Relaxed surfaces of Ca4ZrTi3Si4O20 (P-1)

Miller indices refer to the conventional cell with roughly a = 5.5 Å, b = 5.5 Å, c = 14.3 Å, alpha = 104.2°, beta = 103.7°, gamma = 105.7°. A slab's termination, or an adsorbate's site, needn't be the most stable one. Unless it was free, the lattice is the bulk crystal's, which may come from another functional.

A (110) slab (16 Ca, 80 O, 16 Si, 12 Ti and 4 Zr atoms), relaxed in r2SCAN:
128
Lattice="8.755 0 0 -0.2291 14.2892 0 0 0 26.3979" pbc="T T F"
O 0.554 0.144 7.505
O 8.133 3.329 7.728
O 7.879 10.031 7.726
O 0.588 6.622 7.829
O 6.128 12.29 8.018
O 2.406 8.753 8.109
O 5.038 0.748 8.199
O 2.509 1.962 8.2
O 6.341 5.455 8.245
Ca 7.47 1.104 8.301
O 3.879 4.201 8.286
O 4.906 7.673 8.324
O 3.564 11.102 8.334
Ca 1.401 4.309 8.479
Ca 7.356 7.745 8.461
Si 1.596 0.617 8.584
Ca 1.188 10.722 8.577
Si 6.978 11.02 8.619
Zr 4.349 13.016 8.646
Si 7.177 4.122 8.731
Si 1.587 7.467 8.735
Ti 4.244 2.36 8.779
Ti 4.572 5.863 8.835
Ti 4.111 9.35 8.813
O 2.419 13.75 9.124
O 6.101 3.016 9.328
O 2.693 6.414 9.357
O 5.874 10.026 9.376
O 8.055 11.684 9.674
O 0.661 1.22 9.832
O 8.195 4.69 9.896
O 0.635 8.258 9.852
O 3.832 2.129 10.594
O 4.965 5.649 10.635
O 3.639 9.087 10.583
O 4.766 13.017 10.577
O 6.974 0.473 10.999
O 1.902 4.01 11.027
O 6.927 7.446 10.965
O 1.797 11.015 10.981
Ti 0.036 0.996 11.575
Zr -0.131 11.677 11.634
Ca 2.756 13.823 11.649
Si 2.805 2.835 11.705
Ca 5.93 2.766 11.73
Ti 0.049 4.526 11.667
Si 6.032 6.31 11.724
Ti -0.005 8.06 11.667
Ca 5.767 9.49 11.748
Si 2.688 9.867 11.706
O 0.542 13.579 11.688
Si 5.832 13.597 11.699
O 8.198 2.758 11.784
O 0.649 6.299 11.756
Ca 2.915 6.293 11.757
O 7.993 9.747 11.752
O 1.912 1.617 12.31
O 6.928 5.093 12.321
O 6.727 12.373 12.278
O 1.777 8.695 12.389
O 3.783 10.498 12.712
O 5.083 0.017 12.789
O 3.841 3.484 12.77
O 5.041 7.074 12.768
O 8.179 0.714 13.63
O 0.624 4.304 13.628
O 8.137 7.772 13.609
O 0.453 11.58 13.686
O 2.459 13.382 14.009
O 6.293 2.696 14.077
O 2.554 6.171 14.087
O 6.264 9.704 14.12
Ca 1.55 1.495 14.641
O 3.816 1.49 14.642
O 5.023 5.03 14.614
O 4.999 12.331 14.646
Ca 7.224 12.587 14.65
Si 7.189 1.478 14.674
Ti 4.417 3.262 14.73
Si 1.661 4.953 14.693
Ca 7.29 5.023 14.667
Ca 1.48 8.254 14.749
O 3.695 8.498 14.709
Si 7.159 8.48 14.699
Si 1.549 12.211 14.692
Ti 4.242 14.018 14.731
Ti 4.429 6.792 14.823
Zr 4.367 10.4 14.764
O 6.293 0.342 15.433
O 2.563 3.779 15.371
O 6.246 7.315 15.399
O 2.44 11.062 15.417
O 8.256 2.139 15.763
O 0.633 5.659 15.804
O 8.225 9.06 15.821
O 0.598 12.99 15.815
O 5.026 3.098 16.502
O 3.602 13.82 16.546
O 3.805 6.568 16.566
O 4.937 10.394 16.724
O 1.773 1.374 17.041
O 7.117 12.051 17.022
O 7.119 4.773 17.07
O 1.818 8.327 17.274
Ti 8.649 1.925 17.563
Ti 0.222 5.428 17.619
Ti 0.126 12.728 17.585
Si 2.879 0.322 17.663
Si 6.044 3.666 17.667
Si 2.869 7.171 17.814
Zr -0.112 9.062 17.752
Si 6.014 11.057 17.779
Ca 3.049 11.355 17.82
Ca 5.864 0.044 17.937
Ca 3.064 3.48 17.919
O 8.315 0.116 18.074
O 0.587 3.588 18.112
Ca 5.75 6.684 18.096
O 0.672 10.976 18.064
O 6.88 2.333 18.153
O 1.956 5.826 18.198
O 8.182 7.041 18.199
O 1.831 13.325 18.289
O 6.864 9.788 18.38
O 3.878 1.166 18.569
O 5.088 4.459 18.669
O 5.112 12.046 18.672
O 3.912 7.645 18.893
